Relaxed structures: P63/mmc SrIn2P2(0001) on F-43m GaAs(111)A

4 cells of SrIn2P2(0001) on 4 of GaAs(111)A, with [2-1-10] along [10-1]; the film is strained by −2.7% and −2.7% in the plane and +1.9% along its normal. The learned potential PET-MAD placed the film on the substrate, for up to three pairs of terminations. DFT then relaxed up to 6 Å on each side of the interface, with the rest of the substrate held and the rest of the film rigid, and the same atoms of each slab alone.

The interface (28 As, 28 Ga, 24 In, 24 P and 12 Sr atoms), relaxed in r2SCAN+rVV10:
116
Lattice="7.9899 0 0 3.9949 6.9194 0 0 0 61.44" pbc="T T F"
Ga 7.988 0.003 6.525
As 3.997 2.302 7.39
As 7.989 2.205 7.815
As 5.909 5.815 7.804
As 10.079 5.814 7.811
Ga 3.997 0.145 8.472
Ga 2.13 3.381 8.467
Ga 5.86 3.387 8.472
Ga 4.004 6.919 9.033
As 5.996 3.461 11.001
As 9.984 3.462 10.997
As 7.991 6.913 10.999
As 3.994 6.918 11.336
Ga 1.998 1.153 11.889
Ga 5.992 1.153 11.889
Ga 3.995 4.613 11.889
Ga 7.99 4.613 11.889
As 1.998 1.153 14.335
As 5.992 1.153 14.335
As 3.995 4.613 14.335
As 7.99 4.613 14.335
Ga 3.995 2.307 15.151
Ga 7.99 2.307 15.151
Ga 5.992 5.766 15.151
Ga 9.987 5.766 15.151
As 3.995 2.307 17.597
As 7.99 2.307 17.597
As 5.992 5.766 17.597
As 9.987 5.766 17.597
Ga 0 0 18.413
Ga 3.995 0 18.413
Ga 1.998 3.46 18.413
Ga 5.992 3.46 18.413
As 0 0 20.859
As 3.995 0 20.859
As 1.998 3.46 20.859
As 5.992 3.46 20.859
Ga 1.998 1.153 21.674
Ga 5.992 1.153 21.674
Ga 3.995 4.613 21.674
Ga 7.99 4.613 21.674
As 1.987 1.148 24.113
As 6.006 1.158 24.108
As 4.005 4.624 24.108
As 8.004 4.622 24.177
Ga 3.998 2.309 24.863
Ga 7.992 2.29 24.98
Ga 5.979 5.778 24.981
Ga 10.03 5.792 24.974
As 3.966 2.292 27.33
As 7.975 2.11 27.446
As 5.813 5.855 27.447
As 10.182 5.881 27.43
Ga 6.046 3.493 27.815
Ga 9.895 3.52 27.849
Ga 7.994 6.812 27.849
In 11.964 6.912 29.575
In 3.97 0.029 30.45
In 2.005 3.433 30.45
In 5.966 3.45 30.449
P 6.111 1.076 31.348
P 3.982 4.762 31.349
P 1.818 1.056 31.357
P 7.975 4.611 31.523
Sr 3.98 2.304 33.302
Sr 7.979 2.292 33.439
Sr 5.969 5.773 33.439
Sr 9.991 5.774 33.432
P 3.99 0.003 35.386
P 7.985 0.003 35.386
P 5.988 3.463 35.386
P 9.983 3.463 35.386
In 1.993 1.157 36.56
In 5.988 1.157 36.56
In 3.99 4.617 36.56
In 7.985 4.617 36.56
In 1.993 1.16 39.338
In 5.988 1.16 39.338
In 3.991 4.62 39.338
In 7.986 4.62 39.338
P 3.991 0.007 40.513
P 7.986 0.007 40.513
P 5.988 3.466 40.513
P 9.983 3.466 40.513
Sr 3.99 2.313 42.502
Sr 7.985 2.313 42.502
Sr 5.987 5.773 42.502
Sr 9.982 5.773 42.502
P 1.993 1.16 44.492
P 5.988 1.16 44.492
P 3.99 4.62 44.492
P 7.985 4.62 44.492
In 3.99 0.007 45.666
In 7.986 0.007 45.666
In 5.988 3.466 45.666
In 9.983 3.466 45.666
In 3.99 0.003 48.444
In 7.985 0.003 48.444
In 5.988 3.463 48.444
In 9.983 3.463 48.444
P 1.993 1.156 49.619
P 5.988 1.156 49.619
P 3.99 4.616 49.619
P 7.985 4.616 49.619
Sr 3.99 2.308 51.652
Sr 7.985 2.308 51.652
Sr 5.988 5.768 51.652
Sr 9.983 5.768 51.652
P 3.99 0.002 53.607
P 7.985 0.002 53.607
P 5.987 3.462 53.607
P 9.982 3.462 53.607
In 1.992 1.155 54.862
In 5.987 1.155 54.862
In 3.99 4.615 54.862
In 7.985 4.615 54.862

The strained slab of P63/mmc SrIn2P2(0001) alone (24 In, 24 P and 12 Sr atoms), relaxed in r2SCAN+rVV10:
60
Lattice="7.9899 0 0 3.9949 6.9194 0 0 0 38.4" pbc="T T F"
In 2.154 3.348 6.604
In 4.153 6.807 6.603
In 3.926 0.044 7.691
In 5.923 3.503 7.692
P 6.129 1.08 8.175
P 8.125 4.54 8.177
P 1.899 1.177 8.382
P 3.897 4.635 8.383
Sr 8.013 2.293 10.333
Sr 10.01 5.753 10.333
Sr 3.939 2.324 10.367
Sr 5.937 5.784 10.366
P 3.989 0.003 12.327
P 7.984 0.003 12.327
P 5.986 3.462 12.327
P 9.981 3.462 12.327
In 1.992 1.156 13.501
In 5.987 1.156 13.501
In 3.989 4.616 13.501
In 7.984 4.616 13.501
In 1.992 1.159 16.28
In 5.987 1.159 16.28
In 3.99 4.619 16.28
In 7.985 4.619 16.28
P 3.99 0.006 17.455
P 7.984 0.006 17.455
P 5.987 3.466 17.455
P 9.982 3.466 17.455
Sr 3.989 2.312 19.444
Sr 7.984 2.312 19.444
Sr 5.986 5.772 19.444
Sr 9.981 5.772 19.444
P 1.992 1.159 21.433
P 5.987 1.159 21.433
P 3.989 4.619 21.433
P 7.984 4.619 21.433
In 3.989 0.006 22.607
In 7.984 0.006 22.607
In 5.987 3.466 22.607
In 9.982 3.466 22.607
In 3.989 0.002 25.386
In 7.984 0.002 25.386
In 5.986 3.462 25.386
In 9.981 3.462 25.386
P 1.991 1.155 26.561
P 5.986 1.155 26.561
P 3.989 4.615 26.561
P 7.984 4.615 26.561
Sr 3.989 2.308 28.594
Sr 7.984 2.308 28.594
Sr 5.987 5.767 28.594
Sr 9.982 5.767 28.594
P 3.989 0.001 30.548
P 7.984 0.001 30.548
P 5.986 3.461 30.548
P 9.981 3.461 30.548
In 1.991 1.155 31.804
In 5.986 1.155 31.804
In 3.989 4.614 31.804
In 7.984 4.614 31.804

The interface (28 As, 28 Ga, 24 In, 24 P and 12 Sr atoms), relaxed in r2SCAN+rVV10:
116
Lattice="7.9899 0 0 3.9949 6.9194 0 0 0 61.44" pbc="T T F"
As 4.051 2.331 6.53
As 7.944 2.33 6.532
As 5.997 5.704 6.527
Ga 0.418 0.232 7.629
Ga 3.59 0.231 7.626
Ga 2.004 2.982 7.626
Ga 5.997 3.459 7.607
As 9.989 3.481 10.035
As 8.008 6.909 10.039
As 11.969 6.908 10.038
As 5.994 3.458 10.061
Ga 1.998 1.155 10.863
Ga 5.993 1.17 10.859
Ga 4.011 4.605 10.86
Ga 7.975 4.605 10.859
As 1.998 1.153 13.317
As 5.992 1.153 13.317
As 3.995 4.613 13.317
As 7.99 4.613 13.317
Ga 3.995 2.307 14.132
Ga 7.99 2.307 14.132
Ga 5.992 5.766 14.132
Ga 9.987 5.766 14.132
As 3.995 2.307 16.579
As 7.99 2.307 16.579
As 5.992 5.766 16.579
As 9.987 5.766 16.579
Ga 0 0 17.394
Ga 3.995 0 17.394
Ga 1.998 3.46 17.394
Ga 5.992 3.46 17.394
As 0 0 19.84
As 3.995 0 19.84
As 1.998 3.46 19.84
As 5.992 3.46 19.84
Ga 1.998 1.153 20.656
Ga 5.992 1.153 20.656
Ga 3.995 4.613 20.656
Ga 7.99 4.613 20.656
As 1.998 1.153 23.102
As 5.992 1.153 23.102
As 3.995 4.613 23.102
As 7.99 4.613 23.102
Ga 6.025 5.785 23.783
Ga 3.993 2.293 23.945
Ga 9.974 5.771 23.943
Ga 7.975 2.298 23.998
As 6.238 5.91 26.149
As 3.932 2.321 26.412
As 9.964 5.71 26.409
As 7.914 2.265 26.526
Ga 5.894 3.659 27
Ga 4.116 6.737 26.997
Ga 4.11 0.07 27.414
Ga 9.91 3.42 27.403
As 4.44 4.883 28.77
In 4.106 0.07 30.143
In 2.131 3.544 30.057
In 6.056 3.66 30.496
In 4.192 6.885 30.502
P 8.093 2.374 31.327
P 4.043 2.351 31.432
P 10.043 5.795 31.436
P 6.263 5.929 31.724
Sr 6.059 1.199 33.417
Sr 2.1 1.272 33.517
Sr 4.106 4.683 33.462
Sr 8.137 4.652 33.519
P 0.106 0.068 35.457
P 4.101 0.068 35.457
P 2.104 3.528 35.457
P 6.098 3.528 35.457
In 4.101 2.374 36.631
In 8.096 2.374 36.631
In 6.098 5.834 36.631
In 10.094 5.834 36.631
In 4.101 2.371 39.409
In 8.097 2.371 39.409
In 6.099 5.831 39.409
In 10.094 5.831 39.409
P 0.107 0.065 40.584
P 4.101 0.065 40.584
P 2.104 3.525 40.584
P 6.099 3.525 40.584
Sr 2.103 1.218 42.573
Sr 6.098 1.218 42.573
Sr 4.101 4.678 42.573
Sr 8.096 4.678 42.573
P 4.101 2.371 44.563
P 8.096 2.371 44.563
P 6.099 5.831 44.563
P 10.094 5.831 44.563
In 0.106 0.065 45.737
In 4.101 0.065 45.737
In 2.104 3.525 45.737
In 6.099 3.525 45.737
In 0.106 0.069 48.515
In 4.101 0.069 48.515
In 2.103 3.528 48.515
In 6.098 3.528 48.515
P 4.101 2.375 49.69
P 8.096 2.375 49.69
P 6.098 5.835 49.69
P 10.093 5.835 49.69
Sr 2.104 1.223 51.723
Sr 6.099 1.223 51.723
Sr 4.101 4.683 51.723
Sr 8.096 4.683 51.723
P 0.106 0.07 53.678
P 4.101 0.07 53.678
P 2.103 3.529 53.678
P 6.098 3.529 53.678
In 4.101 2.376 54.933
In 8.096 2.376 54.933
In 6.098 5.836 54.933
In 10.093 5.836 54.933
